Relaxed crystal structures

MgWSiN4 (I-4), relaxed in r2SCAN:
{"group": "I-4", "cell": {"a": 4.786, "c": 8.178}, "sites": [["W", "2a", 0, 0, 0], ["Mg", "2b", 0, 0, 0.5], ["Si", "2c", 0, 0.5, 0.25], ["N", "8g", 0.178, 0.2735, 0.1231]]}

MgWSiN4 (R3), relaxed in r2SCAN:
{"group": "R3", "cell": {"a": 14.218, "c": 9.585}, "sites": [["Si", "9b", 0.196, 0.9806, 0.75], ["W", "9b", 0.1941, 0.9884, 0.0839], ["Mg", "9b", 0.1897, 0.9779, 0.4203], ["Si", "9b", 0.8025, 0.0117, 0.2507], ["W", "9b", 0.8042, 0.0197, 0.5827], ["Mg", "9b", 0.8127, 0.0195, 0.9138], ["N", "9b", 0.1313, 0.9349, 0.9094], ["N", "9b", 0.1175, 0.902, 0.234], ["N", "9b", 0.12, 0.8998, 0.6102], ["N", "9b", 0.3214, 0.9891, 0.7513], ["N", "9b", 0.8683, 0.0679, 0.4081], ["N", "9b", 0.8887, 0.1062, 0.7278], ["N", "9b", 0.8764, 0.0861, 0.1079], ["N", "9b", 0.6749, -0.002, 0.2482]]}

MgGeWN4 (R3), relaxed in r2SCAN:
{"group": "R3", "cell": {"a": 14.507, "c": 9.754}, "sites": [["Ge", "9b", 0.1955, 0.9793, 0.75], ["W", "9b", 0.1932, 0.9868, 0.0837], ["Mg", "9b", 0.1909, 0.9789, 0.419], ["Ge", "9b", 0.8035, 0.0138, 0.2507], ["W", "9b", 0.8054, 0.0194, 0.5832], ["Mg", "9b", 0.811, 0.0208, 0.9139], ["N", "9b", 0.1276, 0.9287, 0.9156], ["N", "9b", 0.12, 0.9073, 0.2353], ["N", "9b", 0.1188, 0.8989, 0.6009], ["N", "9b", 0.3268, 0.9901, 0.7506], ["N", "9b", 0.8714, 0.0727, 0.4149], ["N", "9b", 0.8846, 0.1007, 0.7305], ["N", "9b", 0.8786, 0.0904, 0.1001], ["N", "9b", 0.6694, 0.9956, 0.2475]]}

MgAs2N4 (R-3), relaxed in r2SCAN:
{"group": "R-3", "cell": {"a": 14.081, "c": 9.384}, "sites": [["Mg", "18f", 0.191, 0.9771, 0.7544], ["As", "18f", 0.1959, 0.9912, 0.4168], ["As", "18f", 0.192, 0.9746, 0.0841], ["N", "18f", 0.195, 0.1251, 0.747], ["N", "18f", 0.3457, 0.0035, 0.7461], ["N", "18f", 0.1132, 0.8926, 0.9373], ["N", "18f", 0.1245, 0.9105, 0.5651]]}

MgTa2N4 (R-3), relaxed in r2SCAN:
{"group": "R-3", "cell": {"a": 14.883, "c": 10.138}, "sites": [["Mg", "18f", 0.1871, 0.9754, 0.7513], ["Ta", "18f", 0.1928, 0.9795, 0.4166], ["Ta", "18f", 0.1934, 0.9771, 0.083], ["N", "18f", 0.2086, 0.1256, 0.7499], ["N", "18f", 0.3369, 0.0018, 0.75], ["N", "18f", 0.1155, 0.9012, 0.9276], ["N", "18f", 0.1171, 0.9042, 0.5738]]}

MgTa2N4 (Fd-3m), relaxed in HSEsol:
{"group": "Fd-3m", "origin": 2, "cell": {"a": 8.73}, "sites": [["Mg", "8a", 0.125, 0.125, 0.125], ["Ta", "16d", 0.5, 0.5, 0.5], ["N", "32e", 0.2626, 0.2626, 0.2626]]}

MgTa2N4 (P4122), relaxed in HSEsol:
{"group": "P4_122", "cell": {"a": 6.143, "c": 8.636}, "sites": [["Mg", "4a", 0, 0.2397, 0], ["Ta", "4b", 0.5, 0.2258, 0], ["Ta", "4c", 0.2571, 0.2571, 0.375], ["N", "8d", 0.9921, 0.7391, 0.2448], ["N", "8d", 0.5104, 0.2619, 0.238]]}

MgHfWN4 (P4122), relaxed in r2SCAN:
{"group": "P4_122", "cell": {"a": 6.186, "c": 8.76}, "sites": [["Mg", "4a", 0, 0.2335, 0], ["Hf", "4b", 0.5, 0.231, 0], ["W", "4c", 0.2566, 0.2566, 0.375], ["N", "8d", 0.0099, 0.7472, 0.2456], ["N", "8d", 0.5063, 0.2539, 0.2474]]}

MgScReN4 (P4122), relaxed in HSEsol:
{"group": "P4_122", "cell": {"a": 6.09, "c": 8.62}, "sites": [["Mg", "4a", 0, 0.2404, 0], ["Sc", "4b", 0.5, 0.2394, 0], ["Re", "4c", 0.2542, 0.2542, 0.375], ["N", "8d", 0.0142, 0.75, 0.2449], ["N", "8d", 0.498, 0.251, 0.2528]]}

MgScReN4 (P4122), relaxed in r2SCAN:
{"group": "P4_122", "cell": {"a": 6.139, "c": 8.688}, "sites": [["Mg", "4a", 0, 0.2405, 0], ["Sc", "4b", 0.5, 0.2394, 0], ["Re", "4c", 0.2536, 0.2536, 0.375], ["N", "8d", 0.0133, 0.7504, 0.2454], ["N", "8d", 0.4978, 0.2505, 0.2529]]}

YMgReN4 (P4122), relaxed in HSEsol:
{"group": "P4_122", "cell": {"a": 6.278, "c": 8.803}, "sites": [["Mg", "4a", 0, 0.2256, 0], ["Y", "4b", 0.5, 0.2247, 0], ["Re", "4c", 0.2522, 0.2522, 0.375], ["N", "8d", 0.0259, 0.7616, 0.2504], ["N", "8d", 0.4958, 0.2423, 0.2641]]}

MgAlReN4 (P4122), relaxed in HSEsol:
{"group": "P4_122", "cell": {"a": 5.891, "c": 8.311}, "sites": [["Mg", "4a", 0, 0.2494, 0], ["Al", "4b", 0.5, 0.2506, 0], ["Re", "4c", 0.256, 0.256, 0.375], ["N", "8d", 1, 0.7363, 0.2401], ["N", "8d", 0.4998, 0.2625, 0.2402]]}

MgScReN4 (Imma), relaxed in r2SCAN:
{"group": "Imma", "cell": {"a": 6.089, "b": 6.219, "c": 8.662}, "sites": [["Sc", "4a", 0, 0, 0], ["Mg", "4d", 0.25, 0.25, 0.75], ["Re", "4e", 0, 0.25, 0.375], ["N", "8h", 0, 0.0115, 0.2552], ["N", "8i", 0.245, 0.25, 0.4982]]}

MgScReN4 (Pnma), relaxed in r2SCAN:
{"group": "Pnma", "cell": {"a": 10.956, "b": 6.351, "c": 5.114}, "sites": [["Mg", "4a", 0, 0, 0], ["Sc", "4c", 0.2732, 0.25, 0.9954], ["Re", "4c", 0.0919, 0.25, 0.4281], ["N", "4c", 0.0908, 0.25, 0.7812], ["N", "4c", 0.4418, 0.25, 0.2185], ["N", "8d", 0.168, 0.0288, 0.2747]]}

MgScReN4 (Cmcm), relaxed in r2SCAN:
{"group": "Cmcm", "cell": {"a": 5.917, "b": 9.134, "c": 6.604}, "sites": [["Sc", "4a", 0, 0, 0], ["Mg", "4c", 0, 0.6631, 0.25], ["Re", "4c", 0, 0.3549, 0.25], ["N", "8f", 0, 0.2414, 0.0322], ["N", "8g", 0.2454, 0.4802, 0.25]]}

MgScReN4 (R3), relaxed in r2SCAN:
{"group": "R3", "cell": {"a": 14.746, "c": 10.159}, "sites": [["Re", "9b", 0.1917, 0.9778, 0.75], ["Sc", "9b", 0.1798, 0.9733, 0.0903], ["Mg", "9b", 0.1961, 0.9715, 0.4265], ["Re", "9b", 0.806, 0.0201, 0.2516], ["Sc", "9b", 0.804, 0.0314, 0.5796], ["Mg", "9b", 0.82, 0.0249, 0.9136], ["N", "9b", 0.1229, 0.9217, 0.9006], ["N", "9b", 0.1164, 0.8843, 0.2642], ["N", "9b", 0.1192, 0.9064, 0.6045], ["N", "9b", 0.3182, 0.9858, 0.754], ["N", "9b", 0.8772, 0.0936, 0.3956], ["N", "9b", 0.8889, 0.1084, 0.7454], ["N", "9b", 0.8812, 0.0699, 0.1016], ["N", "9b", 0.6821, 0.0156, 0.2384]]}
